Relaxed structures from a DFT study of an N vacancy near the interface of Si3N4 on Si(001)

They can include metastable forms and reference structures, such as a clean host or a free molecule. Learned potentials proposed many of the starting structures, and made any amorphous part.

A periodic cell (H36N143Si326, net moment 1 μB), relaxed in HSE06:
505
Lattice="11.5491 11.5491 0 -11.5491 11.5491 0 0.5542 0.4135 28.1478" pbc="T T T"
Si -4.981 8.92 0.042
Si 6.557 8.945 0.032
N -4.686 15.081 0.038
N 6.864 15.074 0.036
N -0.147 5.026 0.104
N 6.546 10.632 0.12
N -0.142 16.552 0.109
H 0.067 6.005 0.244
N -4.976 10.601 0.166
H 0.089 17.525 0.259
N -7.515 15.524 0.482
N 4.041 15.491 0.467
N -7.393 11.721 0.606
N 4.153 11.769 0.571
Si -1.82 11.986 0.825
Si 9.701 12.004 0.805
Si -1.628 4.551 0.979
Si -1.825 8.458 0.96
Si -1.628 16.093 0.982
Si -1.835 20.019 0.967
Si 2.487 15.01 1.145
Si 2.479 3.48 1.157
Si 2.547 11.518 1.236
Si 5.641 15.346 1.215
Si -5.91 15.353 1.218
Si -9.007 11.509 1.263
Si 2.821 7.723 1.354
Si -5.902 11.383 1.44
Si 5.639 11.409 1.41
Si 2.82 19.268 1.357
Si -6.335 7.821 1.565
Si 5.215 7.831 1.558
Si -1.584 2.366 2.22
Si -1.579 13.91 2.226
Si 2.122 5.664 2.36
Si -1.778 6.382 2.377
Si 2.126 17.204 2.353
Si -1.777 17.933 2.374
Si -5.662 5.797 2.519
Si -1.911 10.187 2.49
Si 9.63 10.202 2.489
Si -5.659 17.355 2.518
Si -9.389 9.63 2.602
Si 2.167 9.64 2.587
Si -5.561 13.458 2.576
Si 5.989 13.461 2.577
Si -9.275 13.36 2.71
Si 2.27 13.353 2.706
Si 5.717 9.677 2.934
Si -5.829 9.656 2.957
Si 0.18 6.052 3.71
Si -3.516 13.705 3.725
Si 8.033 13.707 3.726
Si 0.183 17.6 3.705
Si 0.203 2.148 3.79
Si -3.673 6.046 3.778
Si 0.103 9.877 3.775
Si 0.205 13.698 3.794
Si -3.67 17.598 3.777
Si 0.094 21.427 3.779
Si 3.969 5.769 3.893
Si 3.967 17.314 3.894
Si -3.718 9.839 3.965
Si 7.824 9.848 3.959
Si -7.4 13.478 4.064
Si 4.147 13.475 4.06
Si -7.709 9.728 4.239
Si 3.843 9.734 4.227
Si -3.621 4.075 5.121
Si 0.18 4.106 5.116
Si 0.168 7.923 5.149
Si -3.62 15.623 5.119
Si 0.183 15.657 5.118
Si 0.164 19.47 5.149
Si 0.164 0.224 5.198
Si 7.853 7.885 5.246
Si -3.655 11.816 5.229
Si 0.165 11.772 5.197
Si 7.893 11.818 5.23
Si 3.951 7.697 5.32
Si -3.694 7.879 5.251
Si -7.501 15.475 5.308
Si 4.046 15.471 5.307
Si 3.948 19.24 5.327
Si -7.543 11.67 5.502
Si 4.006 11.67 5.5
Si -1.724 4.055 6.521
Si -1.723 15.604 6.52
Si 2.062 4.031 6.567
Si -5.619 7.834 6.605
Si 2.023 7.844 6.616
Si 5.93 7.837 6.602
Si -1.739 7.855 6.561
Si -1.74 11.727 6.603
Si 9.808 11.728 6.603
Si -5.528 15.579 6.564
Si 2.063 15.58 6.569
Si 6.019 15.578 6.565
Si -1.742 19.405 6.559
Si 2.019 19.392 6.618
Si -5.536 11.732 6.689
Si 6.012 11.734 6.69
Si -9.537 11.752 6.692
Si 2.012 11.751 6.691
Si -1.741 2.148 7.921
Si -1.739 5.945 7.942
Si -1.738 13.697 7.92
Si -1.739 17.494 7.94
Si 2.037 2.154 7.99
Si -5.583 5.929 7.965
Si 2.053 5.932 7.964
Si 5.968 5.93 7.962
Si -9.483 9.766 7.976
Si -5.578 9.753 7.978
Si -1.745 9.767 7.954
Si 2.067 9.766 7.976
Si 5.971 9.754 7.976
Si 9.805 9.767 7.954
Si -5.572 13.694 7.983
Si 2.038 13.701 7.99
Si 5.975 13.695 7.985
Si 2.054 17.48 7.966
Si -3.664 5.947 9.317
Si 0.159 5.932 9.341
Si 4.008 5.956 9.286
Si -3.666 9.738 9.342
Si 7.883 9.738 9.341
Si -7.532 9.772 9.307
Si 4.018 9.774 9.306
Si -7.542 13.703 9.296
Si -3.641 13.698 9.319
Si 4.006 13.704 9.299
Si 7.906 13.7 9.32
Si -3.663 17.496 9.315
Si 0.16 17.479 9.34
Si 4.008 17.506 9.291
Si 0.134 2.15 9.35
Si 0.166 9.743 9.351
Si 0.136 13.698 9.351
Si 0.166 21.294 9.352
Si -7.534 11.732 10.594
Si -3.659 11.731 10.604
Si 0.167 11.721 10.625
Si 4.015 11.733 10.597
Si 7.887 11.732 10.603
Si 11.713 11.724 10.626
Si -3.673 4.066 10.719
Si 0.161 4.06 10.743
Si 3.998 4.07 10.68
Si -3.681 7.819 10.743
Si 0.172 7.819 10.749
Si 4.013 7.846 10.698
Si 7.871 7.819 10.74
Si -3.669 15.614 10.716
Si 0.166 15.608 10.744
Si 3.997 15.62 10.685
Si 0.176 19.366 10.746
Si 4.014 19.396 10.703
Si -5.601 11.77 11.92
Si 5.948 11.771 11.923
Si -1.749 11.667 11.963
Si 9.795 11.671 11.964
Si -9.448 11.753 11.953
Si 2.102 11.754 11.957
Si -5.634 15.634 12.041
Si 5.912 15.635 12.048
Si -1.757 4.073 12.094
Si 2.107 4.08 12.091
Si -5.633 7.831 12.104
Si -1.759 7.788 12.113
Si 2.115 7.833 12.117
Si 5.916 7.83 12.098
Si -1.752 15.62 12.09
Si 2.109 15.629 12.099
Si -1.753 19.335 12.106
Si 2.116 19.378 12.122
Si 2.143 2.103 13.346
Si -5.57 9.872 13.28
Si 2.072 9.856 13.329
Si 5.977 9.87 13.277
Si -1.735 13.603 13.258
Si 9.801 13.607 13.264
Si -5.666 13.674 13.308
Si 5.881 13.674 13.314
Si 2.071 21.405 13.326
Si -1.758 9.762 13.363
Si 9.794 9.76 13.353
Si 2.146 13.652 13.354
Si -1.754 5.921 13.595
Si 2.134 5.933 13.591
Si 5.883 5.913 13.555
Si -1.744 17.469 13.588
Si 2.138 17.48 13.604
Si 5.88 17.464 13.565
Si -3.687 13.564 14.511
Si 7.851 13.57 14.529
Si 0.175 2.022 14.584
Si -7.506 10.021 14.565
Si 4.045 10.02 14.568
Si 0.18 13.573 14.593
Si 7.863 9.739 14.677
Si -3.69 9.752 14.692
Si 0.159 9.775 14.714
Si 0.157 21.33 14.711
Si -7.526 13.749 14.78
Si 4.025 13.739 14.792
Si -3.742 5.852 14.928
Si -3.732 17.398 14.911
Si 0.209 5.925 14.979
Si 0.21 17.473 14.989
Si 4.019 5.928 15.096
Si 4.024 17.475 15.117
Si -3.707 11.74 15.938
Si 7.845 11.721 15.924
Si -7.432 8.225 15.973
Si 4.118 8.215 15.963
Si 0.099 11.724 16.016
Si 11.64 11.729 16.015
Si -3.67 15.286 16.047
Si 0.16 3.79 16.084
Si 7.778 7.867 16.144
Si -7.543 11.833 16.11
Si 4.014 11.824 16.126
Si 0.168 15.337 16.102
Si 7.858 15.29 16.078
Si -3.778 7.878 16.158
Si 0.294 7.973 16.245
Si 0.288 19.532 16.244
Si -7.561 15.378 16.548
Si 3.994 15.351 16.574
H -1.918 9.804 17.132
H 9.619 9.814 17.117
Si -1.758 3.154 17.277
Si -1.798 8.312 17.308
Si -1.854 12.23 17.279
Si 9.684 12.235 17.273
Si -1.755 14.701 17.287
Si -1.805 19.874 17.306
Si 2.365 8.663 17.395
Si -5.544 11.735 17.391
Si 6.027 11.691 17.391
Si -9.558 11.794 17.389
Si 1.995 11.777 17.398
Si 2.354 20.237 17.392
Si 5.905 8.512 17.455
Si -5.648 8.554 17.467
Si -5.383 14.809 17.592
Si 6.166 14.758 17.647
Si 1.804 3.317 17.71
Si 1.811 14.851 17.734
N 6.08 10.115 18.169
N -5.471 10.161 18.17
N -9.433 10.256 18.249
N 2.123 10.233 18.251
N -5.356 13.157 18.443
N 1.637 1.652 18.467
N 2.785 7.403 18.535
N 6.279 13.094 18.457
N 1.631 13.182 18.476
N 2.772 18.991 18.543
H 6.37 6.61 18.737
N 5.656 7.334 18.706
N -5.904 7.408 18.749
N -4.853 15.976 18.835
N -1.745 3.992 18.867
N 1.323 4.524 18.92
H -5.153 6.735 18.857
H 0.053 7.192 18.899
H -4.717 10.132 18.865
H 6.817 10.079 18.881
N -1.746 15.542 18.878
N 6.649 15.878 18.942
N 1.339 16.066 18.942
H 0.04 18.76 18.879
N 4.011 5.033 19.39
Si 4.195 6.772 19.383
N -0.386 9.869 19.442
Si -1.587 11.14 19.383
Si 9.944 11.165 19.388
N 4.019 16.656 19.43
Si 4.176 18.391 19.411
N -0.401 21.451 19.427
Si 1.381 7.318 19.536
Si 1.359 18.898 19.531
Si -1.704 8.706 19.616
Si -3.336 15.684 19.645
Si -1.709 20.28 19.614
Si -3.323 4.065 19.667
Si -0.222 4.247 19.751
Si 1.276 10.13 19.79
Si -0.218 15.791 19.757
Si 1.259 21.711 19.783
Si 0.796 1.378 20.034
Si 0.795 12.906 20.043
N -2.765 10.071 20.101
N 8.773 10.091 20.121
Si -6.171 15.697 20.071
Si 2.47 4.864 20.237
N -0.859 12.398 20.224
N 10.688 12.43 20.205
Si 6.419 13.247 20.215
Si -5.326 13.458 20.194
Si 5.37 15.854 20.184
Si 2.471 16.454 20.256
H -1.474 13.177 20.424
H 10.069 13.206 20.407
N 1.687 8.712 20.543
N 1.644 20.293 20.544
N 7.829 14.175 20.615
N -3.858 14.287 20.616
N 0.519 2.934 20.652
N 5.107 14.259 20.7
N 0.495 14.463 20.651
N 1.769 6.308 20.811
N 1.615 11.525 20.798
N -9.937 11.552 20.795
N 1.737 17.89 20.808
H -5.371 8.851 20.926
H -7.552 10.212 20.887
H 4.017 10.247 20.883
N -2.248 7.77 20.992
N -2.22 19.336 20.992
N -3.152 5.052 21.079
H 6.153 8.658 21.064
N -3.158 16.657 21.076
N 4.195 7.093 21.164
N 4.149 18.718 21.184
N -0.596 5.067 21.262
N -0.601 16.61 21.267
Si 2.626 7.684 21.521
N 6.001 12.125 21.507
N -5.662 12.281 21.472
H -4.984 17.091 21.514
Si 2.574 19.272 21.527
H -5.03 5.792 21.601
Si 8.375 9.235 21.599
Si -3.175 9.253 21.591
N -5.784 16.468 21.586
Si -1.951 6.155 21.682
N 6.649 9.242 21.733
N -4.905 9.348 21.683
N 5.779 16.655 21.659
Si -1.935 17.724 21.686
N 3.109 4.314 21.764
N 3.086 15.927 21.802
N -7.543 10.419 21.884
N 4.01 10.403 21.891
Si -0.287 3.491 22.04
Si -0.323 15.024 22.031
Si 8.315 15.142 21.988
Si -3.288 15.191 21.982
Si 4.324 5.609 22.162
Si -8.877 11.491 22.22
Si 2.666 11.474 22.225
Si 4.889 13.349 22.156
Si 4.28 17.25 22.204
Si 5.721 10.586 22.291
Si -5.848 10.673 22.264
N -1.811 14.326 22.331
N -1.752 2.775 22.373
N -8.35 13.133 22.365
N 3.174 13.128 22.356
Si -6.629 13.452 22.351
H 0.066 8.722 22.453
H 0.058 20.298 22.48
Si 2.517 3.098 22.838
H -0.524 11.563 22.812
H 11.034 11.582 22.819
Si 2.496 14.658 22.822
N -0.225 7.949 23.038
N 2.438 8.068 23.101
N -0.233 19.514 23.051
N 2.412 19.636 23.112
N 0.834 3.046 23.217
N -2.565 9.549 23.227
N 8.987 9.557 23.232
N 0.809 14.592 23.203
N -2.263 6.424 23.414
N -2.259 17.985 23.42
N -3.557 15.384 23.698
N 8.012 15.36 23.698
Si -1.717 8.087 23.814
N 2.101 10.839 23.796
N -9.445 10.857 23.798
N -0.654 11.532 23.821
N 10.901 11.542 23.827
N 5.441 13.58 23.815
Si -1.722 19.648 23.828
N 4.254 5.897 23.872
Si 1.128 7.419 23.918
N -3.324 12.498 23.891
N 8.233 12.502 23.87
Si -2.455 13.978 23.876
Si 9.122 13.968 23.899
N 4.216 17.489 23.91
Si 1.113 18.983 23.94
N -5.475 10.834 23.991
N 6.07 10.827 24.002
N -6.101 13.532 23.992
N 1.393 5.777 24.078
N 1.364 17.342 24.105
H 4.458 7.945 24.204
Si -2.31 11.085 24.196
Si 9.239 11.09 24.189
H 4.433 19.488 24.225
Si 2.678 9.248 24.297
Si 2.67 20.813 24.305
N 3.1 3.509 24.383
Si 6.595 12.435 24.446
N 3.071 15.068 24.367
Si -3.154 5.327 24.474
H 0.636 5.266 24.522
Si -4.932 12.404 24.534
H 0.603 16.829 24.536
Si -3.151 16.892 24.48
Si 2.856 5.189 24.736
N -7.247 8.835 24.681
N 4.314 8.83 24.676
Si 2.829 16.743 24.747
Si 0.453 2.754 24.844
Si 0.808 11.541 24.772
Si 0.439 14.298 24.83
Si 0.813 23.104 24.781
N -4.511 6.286 24.885
N -4.506 17.847 24.896
Si 5.495 5.639 25.021
N -1.272 14.095 25.033
Si 5.487 17.183 25.014
N -1.254 2.529 25.065
Si 4.458 14.335 25.063
Si -7.089 14.343 25.157
N 1.412 8.435 25.304
Si -5.984 9.774 25.27
Si 5.568 9.774 25.282
N 1.409 20.001 25.32
N -1.441 8.4 25.538
N 1.289 13.037 25.532
N 1.307 1.497 25.552
N -1.444 19.962 25.551
N -6.322 15.707 25.828
N 5.223 15.682 25.784
N 0.406 4.099 25.9
N -2.735 10.827 25.87
N 8.812 10.842 25.863
N 0.4 15.629 25.905
N -2.432 4.891 26.01
N -2.431 16.449 26.01
N 0.356 10.711 26.144
Si -1.234 3.736 26.246
Si 0.122 9.036 26.244
N 6.575 12.553 26.19
Si -1.245 15.28 26.237
N 0.356 22.276 26.153
N -4.561 8.83 26.279
N 6.99 8.843 26.282
Si -2.723 9.21 26.35
N -4.955 12.521 26.262
N 3.923 13.268 26.308
Si 0.118 20.602 26.257
Si -4.784 7.065 26.438
Si 6.768 7.08 26.444
Si 8.825 9.23 26.357
N -7.623 13.284 26.396
N 2.815 5.346 26.481
N -6.792 10.57 26.517
N 4.755 10.57 26.52
N 2.812 16.877 26.488
N 5.184 6.542 26.554
N 5.189 18.059 26.56
Si 2.308 13.26 26.939
H -7.513 10.02 26.961
H 4.039 10.028 26.981
Si 7.997 11.937 27.037
Si -6.511 12.158 27.041
Si 5.038 12.174 26.998
Si -9.252 13.272 26.981
Si 4.436 5.095 27.086
Si -3.53 11.905 27.083
Si 4.439 16.604 27.068
Si 1.42 4.586 27.162
Si 1.42 16.111 27.164
H -1.29 3.25 27.627
H -1.324 14.781 27.612
Si -2.97 5.078 27.678
N -3.771 6.574 27.691
Si -2.968 16.633 27.679
N -3.769 18.13 27.695
Si 0.455 11.064 27.824
Si 0.439 22.629 27.833
N -2.498 12.852 27.934
N 9.022 12.875 27.914
N 2.069 14.722 27.941
N 2.053 3.2 27.956
N 0.056 9.241 28.014
N -9.528 11.89 28.029
N 2.037 11.88 27.995
N 0.046 20.808 28.023
H -3.165 7.303 28.056
H 2.995 8.316 28.072
N -2.699 8.973 28.055
N 8.839 8.995 28.064
H -3.796 14.527 28.134
H 7.761 14.522 28.134
H -3.176 18.861 28.077
H 2.995 19.871 28.076
